Relaxed structures: R-3m Sb(0001) on Fd-3m LaRh2(100)

9 cells of Sb(0001) on 5 of LaRh2(100), with [10-10] along [001]; the film is strained by +1.7% and −2.1% in the plane and +0.2% along its normal. The learned potential PET-MAD placed the film on the substrate, for up to three pairs of terminations. DFT then relaxed up to 6 Å on each side of the interface, with the rest of the substrate held and the rest of the film rigid, and the same atoms of each slab alone.

The interface (La35Rh70Sb72), relaxed in r2SCAN+rVV10:
177
Lattice="5.3938 5.3938 0 -16.1814 10.7876 0 0 0 40.32" pbc="T T F"
Rh -8.027 6.378 6.527
Rh -2.634 6.378 6.527
Rh 2.76 6.378 6.527
Rh -13.421 11.772 6.527
Rh -8.027 11.772 6.527
La -0.031 0.094 6.818
La -5.425 5.488 6.818
La -0.031 5.488 6.818
La -10.819 10.882 6.818
La -5.425 10.882 6.818
Rh 1.351 2.643 8.058
Rh -1.355 2.663 8.079
Rh -9.437 8.037 8.058
Rh -4.043 8.037 8.058
Rh 1.351 8.037 8.058
Rh -6.748 8.057 8.079
Rh -1.355 8.057 8.079
Rh -9.437 13.43 8.058
Rh -12.142 13.451 8.079
Rh -6.748 13.451 8.079
La -2.712 5.227 8.954
La 2.682 5.227 8.954
La -13.5 10.621 8.954
La -8.106 10.621 8.954
La -2.712 10.621 8.954
Rh -0.004 1.339 9.883
Rh -5.39 4.075 9.868
Rh 0.004 4.075 9.868
Rh -5.398 6.732 9.883
Rh -0.004 6.732 9.883
Rh -10.784 9.469 9.868
Rh -5.39 9.469 9.868
Rh -10.791 12.126 9.883
Rh -5.398 12.126 9.883
Rh -10.784 14.863 9.868
La -2.701 2.604 10.856
La -8.095 7.997 10.856
La -2.701 7.997 10.856
La -13.489 13.391 10.856
La -8.095 13.391 10.856
Rh -6.742 5.394 11.823
Rh -4.045 5.394 11.823
Rh -1.348 5.394 11.823
Rh 1.349 5.394 11.823
Rh 4.045 5.394 11.823
Rh -14.833 10.788 11.823
Rh -12.136 10.788 11.823
Rh -9.439 10.788 11.823
Rh -6.742 10.788 11.823
Rh -4.045 10.788 11.823
La 0 2.697 12.776
La -10.788 8.091 12.776
La -5.394 8.091 12.776
La 0 8.091 12.776
La -10.788 13.485 12.776
Rh -2.697 4.045 13.73
Rh 2.697 4.045 13.73
Rh -8.091 6.742 13.73
Rh -2.697 6.742 13.73
Rh 2.697 6.742 13.73
Rh -13.485 9.439 13.73
Rh -8.091 9.439 13.73
Rh -2.697 9.439 13.73
Rh -13.485 12.136 13.73
Rh -8.091 12.136 13.73
La -5.451 10.739 14.631
La -0.004 0.012 14.688
La -5.388 5.402 14.669
La -0.036 5.36 14.672
La -10.718 10.774 14.71
Rh -12.068 8.078 15.562
Rh -4.065 8.132 15.637
Rh -1.375 8.09 15.637
Rh 1.325 8.1 15.596
Rh -9.375 8.236 15.632
Rh -12.149 13.415 15.611
Rh -1.376 2.731 15.665
Rh 1.331 2.7 15.66
Rh -6.748 8.157 15.703
Rh -9.433 13.436 15.656
La -8.019 5.407 16.507
La -2.73 5.368 16.539
La 2.633 5.41 16.518
La -13.485 10.468 16.6
La -8.031 11.079 16.922
Rh -5.21 11.95 17.215
Rh 0.01 6.674 17.394
Rh -0.085 1.283 17.48
Rh -5.359 6.683 17.51
Rh -10.81 12.024 17.517
Rh -10.861 14.764 17.468
Rh -5.397 3.961 17.552
Rh -0.062 3.866 17.747
Rh -10.794 9.179 17.72
Rh -5.352 9.338 17.716
La -13.444 13.403 18.448
La -8.156 8.161 18.609
La -3.062 2.676 18.704
La -2.94 8.13 18.661
Sb 4.216 5.297 19.544
Sb -1.122 5.602 19.464
Sb -11.955 10.66 19.522
Sb -6.083 12.664 19.52
Sb -6.482 5.282 19.575
Rh -3.868 5.38 19.636
Rh -14.684 11.014 19.584
Rh -3.825 11.137 19.55
La -9.353 13.61 19.587
Rh 1.458 5.397 19.725
Rh -9.421 10.736 19.781
Sb -0.017 2.668 20.161
Sb -5.524 9.291 20.456
Sb -4.118 6.992 21.747
Sb -8.165 9.249 21.682
Sb -11.993 13.36 21.699
Sb -2.611 4.067 21.784
Sb 1.153 7.066 21.81
Sb -1.654 8.671 21.976
Sb 1.78 4.113 22.084
Sb -13.795 10.998 22.073
Sb -3.687 10.876 22.187
Sb -12.306 8.414 22.331
Sb -9.13 11.81 22.276
Sb -1.644 1.16 24.691
Sb -4.641 4.181 24.693
Sb -0.445 5.364 24.692
Sb -7.627 7.154 24.708
Sb -3.424 8.373 24.724
Sb -10.641 10.154 24.705
Sb -6.4 11.372 24.674
Sb -9.42 14.364 24.729
Sb -13.637 13.14 24.759
Sb 0.145 2.953 26.244
Sb -7.047 4.751 26.244
Sb -2.852 5.95 26.244
Sb 1.344 7.149 26.244
Sb -10.043 7.748 26.244
Sb -5.848 8.946 26.244
Sb -13.04 10.744 26.244
Sb -8.845 11.943 26.244
Sb -11.841 14.94 26.244
Sb -2.243 3.564 28.507
Sb 1.952 4.762 28.507
Sb -5.239 6.56 28.507
Sb -1.044 7.759 28.507
Sb -12.431 8.358 28.507
Sb -8.236 9.557 28.507
Sb -4.041 10.755 28.507
Sb -15.428 11.355 28.507
Sb -11.232 12.553 28.507
Sb -1.662 1.146 30.002
Sb -4.659 4.143 30.002
Sb -0.464 5.342 30.002
Sb -7.656 7.139 30.002
Sb -3.46 8.338 30.002
Sb -10.652 10.136 30.002
Sb -6.457 11.335 30.002
Sb -13.649 13.133 30.002
Sb -9.453 14.331 30.002
Sb 0.099 2.909 32.334
Sb -2.898 5.906 32.334
Sb 1.297 7.104 32.334
Sb -10.09 7.704 32.334
Sb -5.894 8.902 32.334
Sb -1.699 10.101 32.334
Sb -13.086 10.7 32.334
Sb -8.891 11.899 32.334
Sb -11.888 14.895 32.334
Sb -2.317 3.486 33.841
Sb 1.878 4.685 33.841
Sb -5.314 6.483 33.841
Sb -1.119 7.682 33.841
Sb -8.311 9.48 33.841
Sb -4.115 10.678 33.841
Sb -15.502 11.277 33.841
Sb -11.307 12.476 33.841
Sb -7.112 13.675 33.841

The strained slab of R-3m Sb(0001) alone (Sb72), relaxed in r2SCAN+rVV10:
72
Lattice="5.3938 5.3938 0 -16.1814 10.7876 0 0 0 26.88" pbc="T T F"
Sb 0.193 3.017 6.971
Sb -6.999 4.816 6.968
Sb -2.804 6.015 6.969
Sb 1.392 7.213 6.97
Sb -9.995 7.811 6.967
Sb -5.8 9.011 6.968
Sb -12.991 10.808 6.969
Sb -8.796 12.006 6.968
Sb -11.792 15.003 6.97
Sb -2.211 3.612 8.489
Sb 1.985 4.809 8.489
Sb -5.208 6.608 8.488
Sb -1.012 7.807 8.489
Sb -12.398 8.404 8.488
Sb -8.204 9.603 8.488
Sb -4.009 10.803 8.488
Sb -15.394 11.401 8.489
Sb -11.2 12.6 8.489
Sb -1.657 1.161 10.799
Sb -4.654 4.158 10.799
Sb -0.459 5.357 10.799
Sb -7.651 7.155 10.799
Sb -3.455 8.353 10.799
Sb -10.647 10.151 10.799
Sb -6.452 11.35 10.799
Sb -13.644 13.148 10.799
Sb -9.448 14.346 10.799
Sb 0.13 2.95 12.31
Sb -7.062 4.747 12.31
Sb -2.867 5.946 12.31
Sb 1.329 7.145 12.31
Sb -10.058 7.744 12.31
Sb -5.863 8.943 12.31
Sb -13.055 10.741 12.31
Sb -8.86 11.939 12.31
Sb -11.856 14.936 12.31
Sb -2.258 3.56 14.573
Sb 1.938 4.758 14.573
Sb -5.254 6.556 14.573
Sb -1.059 7.755 14.573
Sb -12.446 8.354 14.573
Sb -8.251 9.553 14.573
Sb -4.056 10.752 14.573
Sb -15.443 11.351 14.573
Sb -11.247 12.55 14.573
Sb -1.677 1.143 16.068
Sb -4.674 4.139 16.068
Sb -0.479 5.338 16.068
Sb -7.67 7.136 16.068
Sb -3.475 8.334 16.068
Sb -10.667 10.132 16.068
Sb -6.472 11.331 16.068
Sb -13.664 13.129 16.068
Sb -9.468 14.327 16.068
Sb 0.084 2.905 18.401
Sb -2.913 5.902 18.401
Sb 1.282 7.1 18.401
Sb -10.105 7.7 18.401
Sb -5.909 8.898 18.401
Sb -1.714 10.097 18.401
Sb -13.101 10.696 18.401
Sb -8.906 11.895 18.401
Sb -11.902 14.891 18.401
Sb -2.332 3.483 19.908
Sb 1.863 4.681 19.908
Sb -5.329 6.479 19.908
Sb -1.134 7.678 19.908
Sb -8.325 9.476 19.908
Sb -4.13 10.674 19.908
Sb -15.517 11.274 19.908
Sb -11.322 12.472 19.908
Sb -7.127 13.671 19.908

The interface (La35Rh70Sb72), relaxed in r2SCAN+rVV10:
177
Lattice="5.3938 5.3938 0 -16.1814 10.7876 0 0 0 40.32" pbc="T T F"
La -0.006 2.683 6.623
La -10.794 8.077 6.623
La -5.4 8.077 6.623
La -0.006 8.077 6.623
La -10.794 13.47 6.623
Rh -2.695 4.1 7.491
Rh 2.699 4.1 7.491
Rh -8.092 6.669 7.5
Rh -2.698 6.669 7.5
Rh 2.696 6.669 7.5
Rh -13.482 9.494 7.491
Rh -8.089 9.494 7.491
Rh -2.695 9.494 7.491
Rh -13.486 12.063 7.5
Rh -8.092 12.063 7.5
La -5.398 5.382 8.49
La -0.004 5.382 8.49
La -10.792 10.775 8.49
La -5.398 10.775 8.49
La -10.792 16.169 8.49
Rh -1.351 2.69 9.31
Rh 1.351 2.692 9.309
Rh -9.437 8.086 9.309
Rh -6.745 8.084 9.31
Rh -4.043 8.086 9.309
Rh -1.351 8.084 9.31
Rh 1.351 8.086 9.309
Rh -12.139 13.478 9.31
Rh -9.437 13.479 9.309
Rh -6.745 13.478 9.31
La -2.699 5.392 10.34
La 2.695 5.392 10.34
La -13.487 10.786 10.34
La -8.093 10.786 10.34
La -2.699 10.786 10.34
Rh 0.001 1.346 11.238
Rh -5.393 4.036 11.243
Rh 0.001 4.036 11.243
Rh -5.393 6.74 11.238
Rh 0.001 6.74 11.238
Rh -10.787 9.43 11.243
Rh -5.393 9.43 11.243
Rh -10.787 12.134 11.238
Rh -5.393 12.134 11.238
Rh -10.787 14.824 11.243
La -2.697 2.697 12.207
La 2.697 2.697 12.207
La -8.091 8.091 12.207
La -2.697 8.091 12.207
La -8.091 13.485 12.207
Rh -6.742 5.394 13.16
Rh -4.045 5.394 13.16
Rh -1.348 5.394 13.16
Rh 1.349 5.394 13.16
Rh 4.045 5.394 13.16
Rh -14.833 10.788 13.16
Rh -12.136 10.788 13.16
Rh -9.439 10.788 13.16
Rh -6.742 10.788 13.16
Rh -4.045 10.788 13.16
La -5.356 8.036 14.124
La -10.754 8.115 14.077
La -0.004 8.093 14.09
La -10.808 13.485 14.141
La 0.017 2.707 14.156
Rh -2.719 4.066 15.031
Rh 2.727 6.739 15.031
Rh -13.478 9.419 15.01
Rh -8.095 12.093 15.002
Rh 2.755 4.109 15.09
Rh -8.131 6.749 15.095
Rh -2.69 6.743 15.085
Rh -2.685 9.449 15.117
Rh -8.186 9.457 15.075
Rh -13.499 12.167 15.08
La -5.418 10.746 15.976
La -5.482 5.354 16.125
La 0.135 5.47 16.143
La -11.074 10.711 16.195
La -15.972 10.806 16.239
Rh -6.713 8.209 16.829
Rh -9.445 13.398 16.845
Rh -6.618 13.376 16.815
Rh -3.961 2.661 16.925
Rh -1.373 2.753 16.854
Rh -12.107 13.519 16.944
Rh 1.319 2.826 16.954
Rh -1.291 8.091 16.996
Rh -9.337 8.114 17.131
Rh -4.036 8.1 17.056
La -2.706 5.536 17.902
La -8.255 11.094 18.073
La -2.884 10.721 18.165
La 2.765 5.042 18.394
Sb -13.351 9.147 18.663
Rh -0.303 1.39 18.846
Rh -5.656 6.742 18.797
Rh -5.491 12.081 18.829
Rh -5.092 4.042 18.924
Rh -5.516 9.406 18.903
Rh -10.615 14.761 18.889
Rh -0.266 4.011 18.95
Rh -10.746 12.151 18.956
La -13.52 12.255 19.039
Rh -10.82 9.352 19.134
Rh 0.358 6.763 19.272
Sb -7.801 8.223 19.341
Sb -2.679 2.746 19.359
Sb -1.84 8.084 19.58
Sb -9.27 13.236 20.9
Sb -5.533 5.433 21.028
Sb -6.731 10.933 21.031
Sb -10.794 16.163 20.976
Sb -10.152 7.696 21.122
Sb 1.435 3.443 21.219
Sb -0.866 5.358 21.169
Sb -4.25 9.278 21.165
Sb -11.102 10.891 21.257
Sb 1.271 7.433 21.792
Sb -13.835 11.72 22.447
Sb -7.992 5.822 22.517
Sb -3.55 6.827 22.528
Sb 3.098 5.264 22.637
Sb -6.133 7.514 24.649
Sb -2.009 8.773 24.643
Sb -0.206 1.526 24.692
Sb -3.188 4.533 24.707
Sb -13.378 9.326 24.687
Sb -9.184 10.512 24.697
Sb -4.987 11.729 24.722
Sb -12.199 13.524 24.67
Sb 0.969 5.733 24.791
Sb -2.606 2.114 26.225
Sb 1.589 3.313 26.225
Sb -5.603 5.111 26.225
Sb -1.407 6.309 26.225
Sb -8.599 8.107 26.225
Sb -4.404 9.306 26.225
Sb -11.596 11.104 26.225
Sb -7.401 12.302 26.225
Sb -10.397 15.299 26.225
Sb -0.799 3.923 28.488
Sb 3.397 5.122 28.488
Sb -7.99 5.721 28.488
Sb -3.795 6.92 28.488
Sb 0.4 8.118 28.488
Sb -10.987 8.717 28.488
Sb -6.792 9.916 28.488
Sb -13.984 11.714 28.488
Sb -9.788 12.913 28.488
Sb -0.218 1.506 29.983
Sb -3.215 4.502 29.983
Sb 0.98 5.701 29.983
Sb -6.211 7.499 29.983
Sb -2.016 8.697 29.983
Sb -13.403 9.297 29.983
Sb -9.208 10.495 29.983
Sb -5.013 11.694 29.983
Sb -12.205 13.492 29.983
Sb -2.652 2.07 32.316
Sb 1.543 3.268 32.316
Sb -5.649 5.066 32.316
Sb -1.454 6.265 32.316
Sb -8.646 8.063 32.316
Sb -4.45 9.261 32.316
Sb -11.642 11.059 32.316
Sb -7.447 12.258 32.316
Sb -10.444 15.255 32.316
Sb -0.873 3.846 33.823
Sb 3.322 5.044 33.823
Sb -8.065 5.644 33.823
Sb -3.87 6.842 33.823
Sb 0.325 8.041 33.823
Sb -11.062 8.64 33.823
Sb -6.867 9.839 33.823
Sb -14.058 11.637 33.823
Sb -9.863 12.835 33.823

The interface (La35Rh70Sb72), relaxed in r2SCAN+rVV10:
177
Lattice="5.3938 5.3938 0 -16.1814 10.7876 0 0 0 40.32" pbc="T T F"
Rh -2.697 4.061 6.774
Rh 2.697 4.061 6.774
Rh -8.089 6.709 6.779
Rh -2.696 6.709 6.779
Rh 2.698 6.709 6.779
Rh -13.485 9.455 6.774
Rh -8.091 9.455 6.774
Rh -2.697 9.455 6.774
Rh -13.483 12.103 6.779
Rh -8.089 12.103 6.779
La -5.402 5.398 7.156
La -0.008 5.398 7.156
La 5.386 5.398 7.156
La -10.796 10.791 7.156
La -5.402 10.791 7.156
Rh -1.293 2.695 8.486
Rh 1.292 2.694 8.483
Rh -12.081 8.089 8.486
Rh -9.496 8.088 8.483
Rh -6.687 8.089 8.486
Rh -4.102 8.088 8.483
Rh -1.293 8.089 8.486
Rh 1.292 8.088 8.483
Rh -12.081 13.483 8.486
Rh -9.496 13.481 8.483
La -2.702 5.391 9.372
La 2.692 5.391 9.372
La -13.489 10.785 9.372
La -8.096 10.785 9.372
La -2.702 10.785 9.372
Rh -0.003 1.316 10.352
Rh -5.393 4.071 10.356
Rh 0.001 4.071 10.356
Rh -5.396 6.71 10.352
Rh -0.003 6.71 10.352
Rh -10.787 9.465 10.356
Rh -5.393 9.465 10.356
Rh -10.79 12.104 10.352
Rh -5.396 12.104 10.352
Rh -10.787 14.859 10.356
La -2.699 2.696 11.277
La 2.695 2.696 11.277
La -8.092 8.09 11.277
La -2.699 8.09 11.277
La -8.092 13.484 11.277
Rh -6.742 5.394 12.288
Rh -4.045 5.394 12.288
Rh -1.348 5.394 12.288
Rh 1.349 5.394 12.288
Rh 4.045 5.394 12.288
Rh -14.833 10.788 12.288
Rh -12.136 10.788 12.288
Rh -9.439 10.788 12.288
Rh -6.742 10.788 12.288
Rh -4.045 10.788 12.288
La 0 2.697 13.242
La -10.788 8.091 13.242
La -5.394 8.091 13.242
La 0 8.091 13.242
La -10.788 13.485 13.242
Rh -2.689 4.039 14.196
Rh 2.689 4.07 14.219
Rh -8.136 6.743 14.193
Rh -2.719 6.736 14.194
Rh 2.747 6.735 14.222
Rh -13.441 9.437 14.153
Rh -8.052 9.443 14.219
Rh -2.811 9.463 14.212
Rh -13.47 12.14 14.225
Rh -8.055 12.127 14.193
La 0.009 5.343 15.051
La -5.523 5.405 15.101
La -10.611 10.802 15.129
La -0.021 0.077 15.169
La -5.496 10.755 15.191
Rh 1.259 8.064 16.047
Rh -1.444 8.216 15.994
Rh -9.381 13.506 16.013
Rh -6.751 8.017 16.131
Rh -4.074 7.962 16.132
Rh -9.495 8.128 16.062
Rh -6.768 13.417 16.106
Rh -12.071 13.586 16.052
Rh -1.292 2.727 16.248
Rh 1.417 2.737 16.162
La -13.414 10.699 16.871
La -2.843 5.085 16.992
La -8.214 5.772 17.218
La 2.657 5.767 17.201
Rh -0.407 6.561 17.645
La -8.052 10.21 17.569
Rh -10.657 12.174 17.793
Rh -10.61 14.877 17.904
Rh -5.486 3.915 18.003
Rh -5.393 9.326 18.025
Rh -10.845 9.481 17.983
Rh -5.426 12.208 18.049
Rh 0.155 1.385 18.128
Rh -5.468 6.67 18.123
Rh 0.236 4.058 18.219
La -2.827 7.971 18.807
La -13.153 13.466 18.769
La -7.941 13.335 19.153
Sb 0.809 7.444 19.624
La -1.603 3.139 19.886
Sb -9.637 8.199 19.975
Sb -6.873 5.075 20.098
Sb 4.391 5.271 20.107
Sb -14.365 10.802 20.059
Sb -10.713 11.214 20.134
Sb -5.276 10.765 20.173
Sb -4.053 5.344 20.257
Sb 1.244 4.53 20.855
La -6.512 8.05 20.892
Sb -7.914 10.997 21.414
Sb -11.246 13.576 21.838
Sb -11.678 9.07 21.872
Sb -0.905 7.873 21.975
Sb -3.727 7.763 22.242
Sb -13.974 12.758 22.232
Sb -8.683 6.26 22.427
Sb 2.909 6.479 22.446
Sb -1.133 4.948 22.5
Sb -0.572 2.461 24.539
Sb -3.515 5.49 24.538
Sb -10.703 7.26 24.49
Sb -6.553 8.42 24.519
Sb -2.364 9.661 24.54
Sb -9.543 11.453 24.528
Sb 3.636 3.711 24.583
Sb 0.689 6.601 24.573
Sb -13.712 10.242 24.551
Sb -2.953 3.034 26.083
Sb 1.242 4.233 26.083
Sb -5.95 6.031 26.083
Sb -1.755 7.23 26.083
Sb -8.947 9.028 26.083
Sb -4.751 10.226 26.083
Sb -16.138 10.826 26.083
Sb -11.943 12.024 26.083
Sb -7.748 13.223 26.083
Sb -5.341 3.645 28.346
Sb -1.146 4.843 28.346
Sb 3.049 6.042 28.346
Sb -8.338 6.641 28.346
Sb -4.143 7.84 28.346
Sb -11.334 9.638 28.346
Sb -7.139 10.836 28.346
Sb -14.331 12.635 28.346
Sb -10.136 13.833 28.346
Sb -0.566 2.426 29.841
Sb -3.562 5.423 29.841
Sb 0.633 6.621 29.841
Sb -10.754 7.221 29.841
Sb -6.559 8.419 29.841
Sb -2.363 9.618 29.841
Sb -13.75 10.217 29.841
Sb -9.555 11.416 29.841
Sb -12.552 14.412 29.841
Sb -3 2.99 32.174
Sb 1.195 4.189 32.174
Sb -5.996 5.987 32.174
Sb -1.801 7.185 32.174
Sb -8.993 8.983 32.174
Sb -4.798 10.182 32.174
Sb -11.989 11.98 32.174
Sb -7.794 13.178 32.174
Sb -10.791 16.175 32.174
Sb -1.221 4.766 33.681
Sb 2.975 5.965 33.681
Sb -8.412 6.564 33.681
Sb -4.217 7.763 33.681
Sb -0.022 8.961 33.681
Sb -11.409 9.561 33.681
Sb -7.214 10.759 33.681
Sb -14.406 12.557 33.681
Sb -10.21 13.756 33.681
